Relaxed surfaces of BaCaZr2O6 (Imm2)

Miller indices refer to the conventional cell with roughly a = 5.9 Å, b = 8.2 Å, c = 5.8 Å. A slab's termination, or an adsorbate's site, needn't be the most stable one. Unless it was free, the lattice is the bulk crystal's, which may come from another functional.

A (100) slab (3 Ba, 3 Ca, 18 O and 6 Zr atoms), relaxed in r2SCAN with the first 14 atoms held:
30
Lattice="5.8229 0 0 0 8.1758 0 0 0 24.8059" pbc="T T F"
O 4.266 1.672 10.836
O 4.266 6.504 10.836
O 1.355 2.416 11.033
O 1.355 5.76 11.033
O 2.584 0 12.403
Ba 5.822 0 12.403
Zr 2.932 2.049 12.403
Ca 0.162 4.088 12.403
O 3.549 4.088 12.403
Zr 2.932 6.127 12.403
O 1.355 2.416 13.773
O 1.355 5.76 13.773
O 4.266 1.672 13.97
O 4.266 6.504 13.97
O 2.018 1.809 8.523
O 2.018 6.366 8.523
O 5.609 0 9.1
O 5.684 4.088 9.05
Zr 0.328 2.012 9.372
Ba 3.057 4.088 9.403
Zr 0.328 6.164 9.372
Ca 3.27 0 9.488
Ca 3.27 0 15.318
Zr 0.328 2.012 15.433
Ba 3.057 4.088 15.402
Zr 0.328 6.164 15.433
O 5.609 0 15.706
O 5.684 4.088 15.756
O 2.018 1.809 16.283
O 2.018 6.366 16.283

A (100) slab with F added as an adsorbate (3 Ba, 3 Ca, 1 F, 18 O and 6 Zr atoms, net moment 1 μB), relaxed in r2SCAN with the first 18 atoms held:
31
Lattice="5.8229 0 0 0 8.1758 0 0 0 24.8059" pbc="T T F"
O 2.018 1.809 7.273
O 2.018 6.366 7.273
O 5.684 4.088 7.8
O 5.609 0 7.85
Zr 0.328 2.012 8.122
Zr 0.328 6.164 8.122
Ca 3.27 0 8.238
Ba 3.057 4.088 8.153
O 4.266 1.672 9.586
O 4.266 6.504 9.586
O 1.355 2.416 9.783
O 1.355 5.76 9.783
O 2.584 0 11.153
Ba 5.822 0 11.153
Zr 2.932 2.049 11.153
Ca 0.162 4.088 11.153
O 3.549 4.088 11.153
Zr 2.932 6.127 11.153
O 1.254 2.483 12.387
O 1.267 5.676 12.48
O 4.238 6.393 12.724
O 4.213 1.805 12.848
O 0.007 0.027 14.064
Zr 0.318 2.086 14.062
Zr 0.026 6.093 14.077
Ca 3.192 0.001 14.284
Ba 2.979 4.179 14.274
O 5.652 4.049 14.459
O 1.993 1.883 14.999
O 1.607 6.755 15.105
F 4.248 6.332 15.423

A (100) slab with F added as an adsorbate (3 Ba, 3 Ca, 1 F, 18 O and 6 Zr atoms, net moment 1 μB), relaxed in r2SCAN with the first 18 atoms held:
31
Lattice="5.8229 0 0 0 8.1758 0 0 0 24.8059" pbc="T T F"
O 2.018 1.809 7.273
O 2.018 6.366 7.273
O 5.684 4.088 7.8
O 5.609 0 7.85
Zr 0.328 2.012 8.122
Zr 0.328 6.164 8.122
Ca 3.27 0 8.238
Ba 3.057 4.088 8.153
O 4.266 1.672 9.586
O 4.266 6.504 9.586
O 1.355 2.416 9.783
O 1.355 5.76 9.783
O 2.584 0 11.153
Ba 5.822 0 11.153
Zr 2.932 2.049 11.153
Ca 0.162 4.088 11.153
O 3.549 4.088 11.153
Zr 2.932 6.127 11.153
O 1.258 2.49 12.447
O 1.266 5.624 12.42
O 4.184 1.757 12.784
O 4.164 6.426 12.896
O 0.507 8.114 13.796
Zr 0.13 6.085 13.933
Zr 0.135 2.041 14.17
Ba 2.929 4.02 14.241
Ca 2.915 0.253 14.263
O 5.559 4.136 14.408
O 1.774 1.998 15.142
O 1.731 6.53 15.144
F 4.513 1.342 15.48

A (100) slab (3 Ba, 3 Ca, 18 O and 6 Zr atoms), relaxed in r2SCAN with the first 18 atoms held:
30
Lattice="5.8229 0 0 0 8.1758 0 0 0 24.8059" pbc="T T F"
O 2.018 1.809 7.273
O 2.018 6.366 7.273
O 5.684 4.088 7.8
O 5.609 0 7.85
Zr 0.328 2.012 8.122
Zr 0.328 6.164 8.122
Ca 3.27 0 8.238
Ba 3.057 4.088 8.153
O 4.266 1.672 9.586
O 4.266 6.504 9.586
O 1.355 2.416 9.783
O 1.355 5.76 9.783
O 2.584 0 11.153
Ba 5.822 0 11.153
Zr 2.932 2.049 11.153
Ca 0.162 4.088 11.153
O 3.549 4.088 11.153
Zr 2.932 6.127 11.153
O 1.219 2.424 12.415
O 1.217 5.753 12.413
O 4.202 1.833 12.785
O 4.201 6.34 12.787
Zr 0.275 2.029 14.126
Ba 3.03 4.085 14.138
Zr 0.276 6.144 14.126
Ca 3.222 8.172 14.065
O 5.565 8.174 14.331
O 5.668 4.087 14.513
O 1.976 1.786 14.959
O 1.978 6.383 14.96

A (100) slab (3 Ba, 3 Ca, 18 O and 6 Zr atoms), relaxed in HSE06+D4 with the first 18 atoms held:
30
Lattice="5.8229 0 0 0 8.1758 0 0 0 24.8059" pbc="T T F"
O 2.018 1.809 7.273
O 2.018 6.366 7.273
O 5.684 4.088 7.8
O 5.609 0 7.85
Zr 0.328 2.012 8.122
Zr 0.328 6.164 8.122
Ca 3.27 0 8.238
Ba 3.057 4.088 8.153
O 4.266 1.672 9.586
O 4.266 6.504 9.586
O 1.355 2.416 9.783
O 1.355 5.76 9.783
O 2.584 0 11.153
Ba 5.822 0 11.153
Zr 2.932 2.049 11.153
Ca 0.162 4.088 11.153
O 3.549 4.088 11.153
Zr 2.932 6.127 11.153
O 1.217 2.415 12.392
O 1.217 5.761 12.392
O 4.197 1.84 12.775
O 4.197 6.336 12.775
Ca 3.22 0 14.036
Zr 0.279 2.033 14.09
Ba 3.041 4.088 14.116
Zr 0.279 6.143 14.09
O 5.581 0 14.272
O 5.663 4.088 14.461
O 1.965 1.8 14.929
O 1.965 6.376 14.929

A (100) slab with F added as an adsorbate (3 Ba, 3 Ca, 1 F, 18 O and 6 Zr atoms, net moment 1 μB), relaxed in HSE06+D4 with the first 18 atoms held:
31
Lattice="5.8229 0 0 0 8.1758 0 0 0 24.8059" pbc="T T F"
O 2.018 1.809 7.273
O 2.018 6.366 7.273
O 5.684 4.088 7.8
O 5.609 0 7.85
Zr 0.328 2.012 8.122
Zr 0.328 6.164 8.122
Ca 3.27 0 8.238
Ba 3.057 4.088 8.153
O 4.266 1.672 9.586
O 4.266 6.504 9.586
O 1.355 2.416 9.783
O 1.355 5.76 9.783
O 2.584 0 11.153
Ba 5.822 0 11.153
Zr 2.932 2.049 11.153
Ca 0.162 4.088 11.153
O 3.549 4.088 11.153
Zr 2.932 6.127 11.153
O 1.26 2.479 12.426
O 1.28 5.629 12.411
O 4.179 1.764 12.768
O 4.174 6.419 12.879
O 0.53 8.097 13.774
Zr 0.121 6.089 13.895
Zr 0.144 2.028 14.138
Ca 2.904 0.274 14.241
Ba 2.938 4.006 14.185
O 5.561 4.137 14.337
O 1.773 2.025 15.102
O 1.707 6.535 15.161
F 4.53 1.325 15.447
